Relaxed structures: amorphous Si40Al30Y30 oxide

A learned potential made each cell by melting and quenching, and DFT then relaxed it at 0 K.

A cell of the glass, with its volume free (Al11O63Si15Y11), relaxed in r2SCAN+rVV10:
100
Lattice="10.8064 0 0 0 10.8064 0 0 0 10.8064" pbc="T T T"
O 1.604 5.684 0.008
O 8.616 7.301 0.212
Si 3.438 2.754 0.267
O 9.564 4.847 0.548
O 1.559 10.644 0.819
Al 4.149 7.76 0.944
Al 3.336 10.617 0.931
O 3.916 1.443 1.127
O 6.578 2.878 1.14
Y 0.299 1.677 1.183
O 3.555 4.09 1.175
Si 0.48 9.468 1.205
Y 5.585 5.02 1.319
O 6.214 10.449 1.382
O 9.905 10.357 1.402
Al 2.108 5.203 1.777
O 3.58 9.183 1.806
O 0.613 3.84 1.854
O 3.294 6.568 1.95
O 5.741 7.9 2.143
Al 9.984 4.905 2.283
O 0.421 6.276 2.375
O 8.551 1.649 2.498
Si 7.469 2.854 2.499
O 0.833 8.86 2.647
Si 6.261 9.39 2.581
O 8.167 4.369 2.665
Al 8.942 10.776 2.906
O 0.817 1.718 3.208
O 7.736 9.543 3.296
O 2.489 4.414 3.471
O 5.44 5.5 3.452
Si 0.53 7.469 3.486
Al 1.028 3.424 3.701
O 6.409 3.021 3.774
Y 4.052 7.42 3.776
O 5.231 9.669 3.883
O 3.554 1.133 4.13
O 10.428 4.531 4.079
Al 6.775 4.733 4.326
O 9.99 7.616 4.335
O 9.887 10.7 4.37
Y 4.036 3.313 4.493
O 1.821 7.318 4.451
Si 4.245 10.632 4.759
Y 1.205 0.441 4.863
O 8.127 5.445 5.133
O 3.03 9.637 5.197
O 1.53 2.832 5.323
Si 9.57 4.849 5.436
Y 9.139 9.08 5.572
O 5.638 4.626 5.841
O 3.821 6.586 5.946
O 5.083 0.307 6.046
O 9.433 3.348 6.042
O 7.319 1.674 6.095
O 6.264 7.346 6.223
O 0.418 9.615 6.418
O 10.381 5.811 6.486
Si 5.257 6.096 6.501
Y 2.172 8.036 6.499
O 3.604 2.968 6.734
Si 6.426 0.562 6.884
Si 1.975 2.75 6.891
O 7.211 9.92 6.942
Si 8.365 2.605 6.978
O 1.544 1.174 7.151
Al 6.204 8.565 7.475
O 9.246 1.474 7.746
O 9.385 8.011 7.739
O 7.546 3.558 7.941
O 1.295 3.753 7.914
Si 10.235 6.65 7.856
O 4.51 8.769 7.926
Al 0.838 10.554 7.86
Y 5.396 3.389 7.984
O 5.28 5.74 8.106
O 5.984 1.168 8.304
O 2.181 9.58 8.349
O 0.97 7 8.361
O 9.598 5.696 9.033
O 6.883 8.017 8.982
Si 3.553 9.278 9.123
O 10.46 10.63 9.156
Si 9.372 1.063 9.3
Al 6.122 6.518 9.456
Y 0.472 4.088 9.83
Y 8.816 8.969 9.767
O 8.08 0.312 9.927
O 4.592 2.908 9.933
Al 1.485 7.249 10.086
O 4.134 10.41 10.108
O 9.925 2.275 10.188
O 7.165 5.294 10.196
O 3.075 8.066 10.156
Si 8.682 5.815 10.454
Y 6.028 1.098 10.623
O 1.911 2.531 10.594
O 5.051 6.625 10.767
O 0.339 8.412 10.788

A cell of the glass, with its volume free (Al11O63Si15Y11), relaxed in r2SCAN+rVV10:
100
Lattice="10.7153 0 0 0 10.7153 0 0 0 10.7153" pbc="T T T"
O 8.035 7.478 0.16
O 4.697 4.886 0.6
Si 6.069 4.048 0.701
O 1.971 4.985 0.877
O 9.047 0.246 0.981
O 7.373 4.977 0.986
O 0.426 9.187 1.043
Si 10.659 0.03 1.194
Al 3.396 6.102 1.186
O 3.62 10.645 1.345
O 10.014 5.403 1.52
Al 7.562 6.665 1.647
Al 10.268 3.681 1.685
O 2.203 7.429 1.652
O 6.307 10.194 1.651
Al 0.775 6.329 1.806
O 5.902 2.989 1.925
O 6.011 7.371 2.113
O 0.898 2.774 2.362
Al 7.981 10.429 2.36
Si 4.838 10.466 2.369
O 0.379 0.146 2.723
O 8.49 8.82 2.663
O 9.128 3.14 2.905
O 3.861 6.065 2.904
Y 1.812 9.071 3.088
O 8.361 6.397 3.24
O 0.033 7.567 3.151
O 5.152 1.042 3.338
Si 5.115 2.672 3.285
Si 5.282 6.621 3.339
O 1.4 5.281 3.377
Al 1.914 3.545 3.52
O 4.307 9.388 3.489
O 3.667 3.316 3.599
Si 9.196 7.752 3.636
O 8.25 0.633 3.805
O 6.053 5.276 3.802
Y 10.332 1.65 4.098
Y 7.976 4.412 4.208
O 6.027 3.036 4.598
O 1.829 0.076 4.83
Si 1.352 5.983 4.848
O 5.077 7.248 4.868
O 1.96 7.513 4.944
O 1.172 2.919 5.008
Al 4.917 8.954 5.105
O 8.916 8.087 5.202
Y 6.818 1.146 5.347
O 10.546 5.798 5.35
Y 4.528 4.806 5.457
O 6.435 9.673 5.591
O 8.666 2.648 5.82
O 2.378 5.153 5.825
O 4.36 1.018 5.854
Si 2.89 0.231 5.988
O 7.847 5.568 6.246
O 3.528 9.394 6.179
Al 7.738 8.74 6.322
Al 2.288 8.149 6.552
Al 9.543 5.81 6.725
O 0.818 8.915 7.021
Y 1.518 3.279 7.109
O 3.817 3.303 7.225
O 6.109 2.044 7.253
Si 9.244 2.843 7.345
O 8.916 9.662 7.341
O 2.587 1.014 7.42
Si 4.439 1.779 7.375
O 5.37 5.496 7.358
Si 6.879 6.085 7.522
O 6.908 7.716 7.482
O 10.496 1.805 7.582
O 9.967 4.305 7.554
Si 10.15 8.661 7.756
O 9.771 7.084 7.887
O 3.107 7.375 7.853
O 8.268 2.445 8.578
O 7.518 5.485 8.84
O 4.665 1.253 8.921
O 1.876 4.596 8.938
Al 6.538 1.833 8.996
Y 4.161 4.695 9.116
Y 9.449 0.645 9.272
Si 3.466 8.016 9.291
O 10.327 9.162 9.332
O 4.636 9.106 9.45
O 7.263 0.27 9.518
O 2.146 8.923 9.782
O 6.064 3.237 10.007
Y 2.91 0.571 10.093
Y 9.25 5.699 10.07
O 3.744 6.734 10.217
O 2.654 2.706 10.337
Y 6.619 9.075 10.275
Si 1.561 3.905 10.405
Si 0.697 8.429 10.367
O 0.382 6.894 10.505
O 0.613 0.728 10.611
O 10.662 3.572 10.59

A cell of the glass, with its volume free (Al11O63Si15Y11), relaxed in r2SCAN+rVV10:
100
Lattice="10.811 0 0 0 10.811 0 0 0 10.811" pbc="T T T"
O 3.704 0.029 0.049
O 10.447 6.263 0.043
Al 2.627 9.438 0.053
Y 8.48 7.767 0.193
O 8.266 10.045 0.239
O 10.701 0.255 0.499
Si 7.83 2.652 0.524
O 3.647 8.136 0.539
O 5.206 6.157 0.724
Si 0.906 5.574 0.802
O 6.328 2.304 1.056
Al 2.181 3.035 1.339
O 0.759 4.061 1.347
O 3.865 3.755 1.376
O 1.785 9.618 1.582
Si 0.887 0.204 1.728
O 8.852 2.223 1.717
O 1.912 1.414 1.838
O 9.627 8.385 1.888
O 1.165 6.569 2.106
Si 5.6 6.376 2.316
O 7.23 6.546 2.29
O 6.46 0.143 2.482
Y 8.72 10.311 2.529
Al 6.635 1.98 2.853
Al 10.597 7.405 2.91
O 4.955 7.729 2.933
Y 2.758 8.049 2.863
O 10.807 0.009 3.04
Si 4.236 3.68 2.953
O 4.997 5.132 3.196
O 7.309 3.665 3.305
O 2.636 3.584 3.382
O 5.034 2.43 3.521
Y 9.469 3.223 3.698
O 9.382 6.54 3.844
Si 7.854 7.069 3.787
O 7.574 8.659 3.774
O 8.143 1.291 4.095
O 0.861 8.135 4.098
Y 5.603 9.667 4.068
O 0.595 2.133 4.522
O 0.45 4.701 4.473
O 3.289 9.493 4.488
Si 1.496 3.459 4.573
Al 6.792 4.484 4.769
O 6.941 6.259 4.865
Y 0.859 10.355 4.975
O 9.544 10.174 5.254
Si 8.414 0.458 5.498
O 8.22 3.84 5.66
O 5.395 4.391 5.839
Y 0.942 6.568 5.756
O 3.3 6.882 5.824
O 6.992 10.504 5.803
O 2.416 3.718 5.872
O 5.285 8.526 6.14
Al 3.417 8.666 6.11
O 4.268 1.486 6.421
O 8.874 1.54 6.625
O 1.586 8.634 6.704
Al 4.935 3.018 6.842
Y 5.186 6.337 6.865
O 1.01 0.354 6.994
Si 8.035 2.894 6.99
Al 6.614 9.292 7.04
O 10.081 6.728 7.213
O 6.534 2.448 7.281
O 7.548 7.863 7.293
Si 2.167 4.014 7.434
O 3.603 9.903 7.495
Al 4.775 0.441 7.684
O 1.59 5.488 7.668
O 1.087 2.937 7.988
O 3.715 3.92 7.967
Al 1.914 9.88 7.954
Si 8.852 7.319 8.052
Si 0.728 1.391 8.204
O 8.596 3.775 8.239
O 6.137 10.305 8.368
O 10.184 1.022 8.878
O 6.099 4.71 8.881
O 2.012 0.701 9.079
O 4.646 1.508 9.146
O 8.212 6.215 9.145
O 4.52 6.862 9.109
Y 0.781 6.993 9.079
O 9.556 8.322 9.125
Si 7.665 4.662 9.232
O 1.724 8.953 9.463
Si 3.262 1.322 9.952
O 7.969 1.562 10.127
Y 4.168 4.594 10.092
Al 9.353 0.435 10.257
O 2.675 2.733 10.416
O 2.128 5.688 10.525
Si 4.918 7.506 10.536
Y 6.212 0.067 10.638
O 6.208 8.456 10.671
O 7.951 4.178 10.769

A cell of the glass, with its volume free (Al11O63Si15Y11), relaxed in r2SCAN+rVV10:
100
Lattice="10.8782 0 0 0 10.8782 0 0 0 10.8782" pbc="T T T"
O 7.822 5.753 0.401
Y 2.353 10.133 0.482
O 3.006 2.949 0.565
O 1.386 4.929 0.632
O 5.522 6.451 0.67
Y 0.676 2.805 0.816
Al 6.682 2.327 0.984
Si 7.85 10.508 0.99
O 7.021 9.16 1.19
Y 3.538 5.064 1.644
Y 5.164 8.369 1.722
O 9.332 10.371 1.684
O 1.266 0.824 1.757
O 6.265 3.87 1.758
Si 7.441 4.996 1.798
O 4.219 10.454 1.801
O 7.233 0.951 1.907
O 8.863 4.303 2.16
O 3.386 7.026 2.538
O 1.818 9.37 2.649
O 9.999 2.156 2.694
O 7.226 6.037 3
Al 9.436 0.51 3.06
Si 1.433 10.868 3.144
Al 4.43 0.404 3.259
Si 9.414 3.479 3.426
O 2.36 4.164 3.398
Al 2.528 8.049 3.661
O 2.727 0.602 3.932
O 4.79 2.008 3.934
O 0.068 10.867 4.039
O 10.626 4.344 4.055
O 6.016 7.877 4.071
O 5.607 10.469 4.322
Si 6.572 6.382 4.417
O 8.541 0.297 4.588
O 8.311 3.186 4.584
Si 1.288 4.169 4.597
O 1.138 7.646 4.592
O 5.327 5.34 4.67
O 3.711 8.761 4.779
Al 3.239 2.054 4.901
Si 5.275 9.018 5.004
Y 6.702 1.526 5.091
O 1.424 2.589 5.216
Al 9.918 10.556 5.56
O 7.581 6.313 5.68
O 1.411 5.216 5.838
O 9.919 8.771 5.819
O 3.7 3.545 5.936
Si 0.641 8.268 5.959
Si 4.966 4.58 6.063
O 3.587 1.156 6.448
O 6.014 8.958 6.426
Y 8.496 4.371 6.514
O 1.268 9.636 6.538
O 6.268 3.691 6.552
O 10.242 0.833 6.836
Al 0.418 2.224 6.75
O 10.606 3.815 6.866
O 6.356 1.05 7.199
Si 0.451 5.385 7.209
O 4.416 5.583 7.162
O 0.847 7.183 7.205
Y 8.363 7.863 7.271
Al 3.192 2.607 7.406
O 9.723 5.902 7.613
Al 6.347 10.237 7.641
O 8.054 9.912 7.751
O 1.659 2.003 7.926
Y 2.631 10.651 7.883
O 8.527 3.067 8.312
O 2.847 8.388 8.449
O 1.307 4.996 8.585
O 4.929 9.882 8.646
Y 6.414 2.65 8.759
Al 4.528 5.606 8.848
Al 0.979 8.275 8.772
O 10.006 8.377 8.843
O 4.079 2.986 8.862
Y 9.71 10.639 9.047
O 5.225 7.227 9.117
O 7.641 7.022 9.253
Si 4.252 8.518 9.257
O 6.037 4.886 9.446
O 1.051 9.951 9.483
Si 9.212 3.008 9.809
O 3.117 0.766 9.954
Y 9.6 6.45 10.006
O 10.286 1.805 10.084
Si 1.714 5.594 10.062
O 3.326 5.574 10.097
O 0.979 7.05 10.1
Si 6.531 6.285 10.244
O 7.978 0.053 10.318
Si 3.828 2.148 10.33
O 10.032 4.305 10.28
O 7.826 2.827 10.645
O 5.394 1.96 10.724
O 3.872 8.672 10.807

A cell of the glass, with its volume free (Al11O61Si14Y11), relaxed in r2SCAN+rVV10:
97
Lattice="10.776 0 0 0 10.776 0 0 0 10.776" pbc="T T T"
O 3.16 2.006 0.219
O 4.82 3.985 0.196
Si 9.24 7.037 0.196
O 5.107 8.327 0.351
O 8.182 5.898 0.558
O 0.004 6.769 0.69
O 0.509 10.771 0.94
Si 4.38 1.254 1.024
O 10.43 2.678 1.009
O 8.842 8.419 1.003
O 8.677 0.651 1.302
O 3.966 10.487 1.347
Y 0.669 4.652 1.352
O 7.045 3.505 1.5
Y 0.843 8.67 1.551
Si 5.092 9.301 1.596
O 6.554 10.06 1.733
Al 10.219 1.153 1.944
O 2.8 4.976 1.882
Al 7.885 4.981 1.973
O 2.64 7.704 2.119
O 4.902 2.005 2.338
Y 4.987 4.285 2.517
O 9.446 4.696 2.717
Y 7.181 1.324 2.782
Si 2.563 6.275 2.835
O 6.809 5.853 3.047
O 5.131 8.467 2.978
Y 7.589 8.181 3.1
O 9.176 2.165 3.352
O 0.72 3.259 3.432
O 1.026 6.13 3.4
O 0.338 0.499 3.553
Si 9.91 3.536 3.746
O 0.21 8.702 3.672
O 3.739 5.829 3.91
O 8.736 10.062 3.866
O 6.28 3.402 4.138
Si 10.294 10.042 4.332
Al 1.165 1.857 4.42
O 8.991 6.941 4.352
Al 10.728 7.076 4.472
O 2.828 1.673 4.618
Al 5.046 8.929 4.663
O 4.58 10.548 4.893
O 7.084 1.144 5.032
O 6.714 8.715 5.094
O 9.67 4.108 5.285
Y 7.636 5.486 5.362
Si 4.113 6.284 5.435
Si 6.352 2.509 5.466
O 3.998 7.863 5.478
Si 3.805 0.938 5.607
O 5.516 5.607 5.765
O 0.377 2.08 5.912
O 10.279 10.048 5.944
O 0.543 7.137 6.078
Y 7.938 10.196 6.142
O 4.908 2.053 6.187
Si 10.48 3.333 6.633
O 7.07 3.421 6.576
O 3.122 5.679 6.56
O 3.208 0.418 7.077
Al 1.947 6.852 7.095
O 8.619 8.35 7.179
O 2.272 8.616 7.269
O 0.718 4.33 7.357
O 9.339 2.915 7.64
O 7.345 6.069 7.655
Y 10.7 8.63 7.847
O 7.131 0.832 7.941
Y 5.208 4.968 7.913
Si 2.878 9.862 8.042
Al 7.756 2.544 8.129
Si 7.888 7.438 8.292
Y 5.021 1.297 8.465
O 1.132 6.67 8.642
O 3.798 3.161 8.673
O 4.562 6.714 8.781
O 4.348 9.717 8.757
O 6.324 3.265 8.924
Al 0.876 4.971 8.965
O 6.855 8.434 9.091
O 1.718 10.217 9.103
O 9.174 7.237 9.342
O 0.157 1.839 9.443
Al 5.11 8.185 9.414
O 9.828 9.998 9.424
Al 0.409 0.226 9.952
O 8.326 2.507 10.006
O 10.304 4.417 9.992
Si 9.934 2.834 10.2
Si 3.424 3.473 10.215
O 2.076 4.374 10.193
Y 7.949 10.172 10.549
O 5.699 1.33 10.721
Al 6.529 3.033 10.653
